Relaxed structures: Pnma LaInO3(110) on P63/mmc WSe2(0001)

1 cell of LaInO3(110) on 6 of WSe2(0001), with [001] along [1-100]; the film is strained by −0.1% and −2.5% in the plane and +1.2% along its normal. The learned potential PET-MAD placed the film on the substrate, for up to three pairs of terminations. DFT then relaxed up to 6 Å on each side of the interface, with the rest of the substrate held and the rest of the film rigid, and the same atoms of each slab alone.

The interface (16 In, 16 La, 48 O, 48 Se and 24 W atoms), relaxed in r2SCAN+rVV10:
152
Lattice="0 5.7146 0 -9.8979 0 0 0 0 60.48" pbc="T T F"
Se -8.242 0.946 7.633
Se -4.942 0.946 7.633
Se -1.643 0.946 7.633
Se -9.892 3.803 7.633
Se -6.592 3.803 7.633
Se -3.293 3.803 7.633
W -9.894 1.898 9.297
W -6.595 1.898 9.297
W -3.296 1.898 9.297
W -8.245 4.755 9.297
W -4.945 4.755 9.297
W -1.646 4.755 9.297
Se -8.245 0.945 10.957
Se -4.945 0.945 10.957
Se -1.646 0.945 10.957
Se -9.894 3.803 10.957
Se -6.595 3.803 10.957
Se -3.296 3.803 10.957
Se -6.599 1.905 14.273
Se -3.299 1.905 14.273
Se 0 1.905 14.273
Se -8.248 4.762 14.273
Se -4.949 4.762 14.273
Se -1.65 4.762 14.273
W -8.248 0.952 15.94
W -4.949 0.952 15.94
W -1.65 0.952 15.94
W -6.599 3.81 15.94
W -3.299 3.81 15.94
W 0 3.81 15.94
Se -6.599 1.905 17.606
Se -3.299 1.905 17.606
Se 0 1.905 17.606
Se -8.248 4.762 17.606
Se -4.949 4.762 17.606
Se -1.65 4.762 17.606
Se -8.248 0.952 20.815
Se -4.949 0.952 20.815
Se -1.65 0.952 20.815
Se -6.599 3.81 20.815
Se -3.299 3.81 20.815
Se 0 3.81 20.815
W -6.599 1.905 22.481
W -3.299 1.905 22.481
W 0 1.905 22.481
W -8.248 4.762 22.481
W -4.949 4.762 22.481
W -1.65 4.762 22.481
Se -8.248 0.952 24.148
Se -4.949 0.952 24.148
Se -1.65 0.952 24.148
Se -6.599 3.81 24.148
Se -3.299 3.81 24.148
Se 0 3.81 24.148
Se -9.857 0.015 27.471
Se -6.573 0.015 27.465
Se -3.259 0.016 27.461
Se -8.22 2.871 27.476
Se -4.922 2.872 27.462
Se -1.604 2.875 27.47
W -9.86 1.91 29.144
W -6.574 1.913 29.132
W -3.262 1.925 29.119
W -8.214 4.775 29.141
W -4.92 4.787 29.12
W -1.604 4.784 29.134
Se -9.858 0.009 30.817
Se -6.561 0.016 30.81
Se -3.267 0.008 30.777
Se -8.214 2.867 30.815
Se -4.93 2.883 30.767
Se -1.606 2.882 30.793
O -1.319 0.898 33.475
La -3.465 1.856 33.509
O -3.284 4.131 33.673
O -5.701 2.552 34.026
In -0.015 1.68 34.746
In -5.11 4.453 34.708
O -4.004 0.57 35.376
La -1.961 4.754 35.594
O -6.777 5.244 35.598
O -1.633 2.434 35.948
O -8.606 2.707 35.876
O -9.758 0.034 36.03
La -6.412 1.765 36.09
O -4.328 3.494 36.458
In -8.271 4.563 36.956
In -3.309 1.749 37.132
O -2.276 0.003 37.759
O -5.08 1.086 38.093
La -0.139 1.634 38.051
O -6.887 3.443 38.209
O -7.955 0.546 38.327
O -9.731 3.938 38.471
La -4.791 4.513 38.564
O -2.652 2.838 38.84
In -6.563 1.727 39.485
In -1.613 4.583 39.486
O -0.561 0.62 40.159
La -8.374 4.663 40.445
O -3.401 5.233 40.481
O -6.27 0.004 40.744
O -5.159 2.851 40.667
O -8.046 2.368 40.919
La -3.045 1.82 40.961
O -0.975 3.481 41.249
In -9.816 1.726 41.92
In -4.864 4.583 41.921
O -8.757 5.685 42.592
O -1.688 1.086 42.921
La -6.689 1.63 42.879
O -3.461 3.451 43.1
O -4.575 0.601 43.175
O -6.33 3.933 43.362
La -1.356 4.505 43.398
O -9.175 2.834 43.682
In -3.171 1.727 44.357
In -8.119 4.583 44.358
O -7.067 0.62 45.031
La -4.982 4.663 45.317
O -0.009 5.233 45.353
O -1.766 2.851 45.539
O -2.878 0.004 45.617
La -9.551 1.82 45.834
O -4.653 2.368 45.791
O -7.481 3.481 46.121
In -6.423 1.726 46.792
In -1.472 4.583 46.794
O -5.377 5.685 47.417
La -3.253 1.651 47.703
O -8.215 1.09 47.791
O -0.088 3.415 47.961
O -1.157 0.584 48.076
O -2.962 3.943 48.196
La -7.89 4.504 48.228
O -5.751 2.846 48.533
In -4.738 4.613 49.153
In -9.666 1.707 49.32
O -3.719 0.653 49.803
O -8.175 2.89 50.249
La -1.63 4.617 50.187
O -6.458 5.345 50.214
O -9.347 5.566 50.414
La -6.068 1.923 50.722
O -1.283 2.378 50.67
O -4.059 3.463 50.959
In -7.981 4.565 51.5
In -2.942 1.574 51.56
O -2.349 5.392 52.276
O -4.743 1.205 52.623
O -6.613 3.825 52.728
La -4.49 4.674 52.897

The strained slab of Pnma LaInO3(110) alone (16 In, 16 La and 48 O atoms), relaxed in r2SCAN+rVV10:
80
Lattice="0 5.7146 0 -9.8979 0 0 0 0 33.6" pbc="T T F"
O -1.349 0.972 7.148
La -3.481 1.85 7.09
O -3.278 4.111 7.304
O -5.674 2.56 7.655
In -0.023 1.705 8.42
In -5.085 4.454 8.367
O -3.972 0.601 8.986
La -1.953 4.774 9.235
O -6.75 5.254 9.253
O -8.579 2.723 9.519
O -9.745 0.041 9.677
La -6.396 1.777 9.738
O -1.597 2.474 9.652
O -4.307 3.511 10.112
In -8.255 4.577 10.609
In -3.289 1.763 10.778
O -2.268 0.008 11.404
O -5.065 1.097 11.731
La -0.123 1.652 11.712
O -6.867 3.451 11.855
O -7.934 0.56 11.973
O -9.71 3.952 12.129
La -4.775 4.525 12.221
O -2.636 2.848 12.496
In -6.547 1.738 13.138
In -1.597 4.594 13.139
O -0.545 0.631 13.812
La -8.358 4.675 14.098
O -3.385 5.245 14.134
O -5.142 2.863 14.32
O -6.254 0.016 14.397
La -3.029 1.831 14.614
O -8.03 2.379 14.572
O -0.959 3.493 14.902
In -9.8 1.738 15.573
In -4.848 4.595 15.574
O -8.741 5.696 16.245
La -6.673 1.642 16.532
O -1.672 1.097 16.574
O -4.559 0.613 16.828
O -3.444 3.463 16.753
O -6.314 3.944 17.015
La -1.339 4.516 17.05
O -9.158 2.845 17.335
In -3.154 1.738 18.01
In -8.102 4.594 18.011
O -7.051 0.631 18.684
La -4.965 4.675 18.97
O -9.891 5.245 19.006
O -1.75 2.863 19.192
O -2.861 0.016 19.27
O -4.637 2.379 19.444
La -9.535 1.831 19.487
O -7.464 3.493 19.774
In -6.407 1.738 20.445
In -1.456 4.595 20.447
O -5.361 5.697 21.07
O -8.199 1.101 21.444
La -3.237 1.663 21.356
O -0.072 3.426 21.614
O -1.141 0.596 21.729
O -2.945 3.955 21.849
La -7.874 4.516 21.881
O -5.735 2.858 22.186
In -4.722 4.625 22.806
In -9.65 1.718 22.973
O -3.702 0.665 23.456
La -1.613 4.629 23.84
O -8.159 2.902 23.902
O -6.442 5.356 23.867
O -9.331 5.577 24.067
O -1.267 2.39 24.323
La -6.052 1.935 24.375
O -4.043 3.474 24.612
In -2.926 1.585 25.213
In -7.965 4.577 25.153
O -2.332 5.404 25.929
O -4.727 1.217 26.276
O -6.597 3.836 26.381
La -4.474 4.685 26.55

The strained slab of Pnma LaInO3(110) alone (16 In, 16 La and 48 O atoms), relaxed in r2SCAN+rVV10:
80
Lattice="0 5.7146 0 -9.8979 0 0 0 0 33.6" pbc="T T F"
O -6.853 0.304 7.01
La -6.576 3.875 7.363
O -8.686 3.014 7.483
O -4.468 2.576 7.573
In -8.179 1.129 8.283
In -3.294 3.928 8.448
O -1.937 5.352 8.807
La -0.032 3.844 9.313
O -5.073 4.683 9.294
La -4.735 1.231 9.611
O -6.817 2.193 9.569
O -7.939 5.048 9.591
O -9.701 1.514 9.719
O -2.582 2.669 10
In -1.582 0.885 10.651
In -6.478 3.929 10.752
O -0.532 4.91 11.431
O -3.379 0.295 11.605
La -8.328 0.907 11.688
O -5.064 2.729 11.878
O -7.975 3.206 12.129
O -6.237 5.569 12.058
La -2.952 3.734 12.203
O -0.906 2.062 12.437
In -4.784 0.974 13.138
In -9.732 3.829 13.14
O -8.681 5.581 13.812
La -6.595 3.91 14.099
O -1.623 4.48 14.135
O -3.38 2.098 14.32
O -4.491 4.965 14.398
La -1.267 1.066 14.615
O -6.267 1.615 14.573
O -9.094 2.728 14.902
In -8.037 0.973 15.574
In -3.086 3.83 15.575
O -6.979 4.932 16.246
La -4.91 0.877 16.533
O -9.807 0.333 16.575
O -1.682 2.698 16.753
O -2.796 5.563 16.829
O -4.551 3.18 17.016
La -9.475 3.751 17.051
O -7.396 2.08 17.336
In -1.392 0.974 18.011
In -6.34 3.829 18.012
O -5.288 5.581 18.685
La -3.203 3.91 18.971
O -8.128 4.48 19.007
O -9.886 2.098 19.192
O -1.099 4.965 19.27
O -2.875 1.615 19.445
La -7.772 1.066 19.487
O -5.702 2.728 19.775
In -4.645 0.973 20.446
In -9.592 3.83 20.447
O -3.565 4.915 21.143
O -6.404 0.34 21.445
La -1.536 0.865 21.372
O -8.13 2.711 21.513
O -9.322 5.586 21.713
La -6.043 3.757 21.916
O -1.1 3.151 21.973
O -3.951 2.046 22.161
In -7.896 1.067 22.82
In -2.895 3.741 22.93
O -1.905 5.537 23.577
O -4.677 4.367 23.871
O -6.435 2.173 24.003
La -9.662 4.101 23.986
O -7.566 5.047 24.015
La -4.424 0.979 24.29
O -9.292 1.835 24.278
O -2.525 2.521 24.782
In -1.175 1.088 25.125
In -6.2 3.986 25.308
O -0.022 5.447 26.014
O -5.676 0.163 26.098
La -7.792 1.02 26.173
O -7.538 3.176 26.575
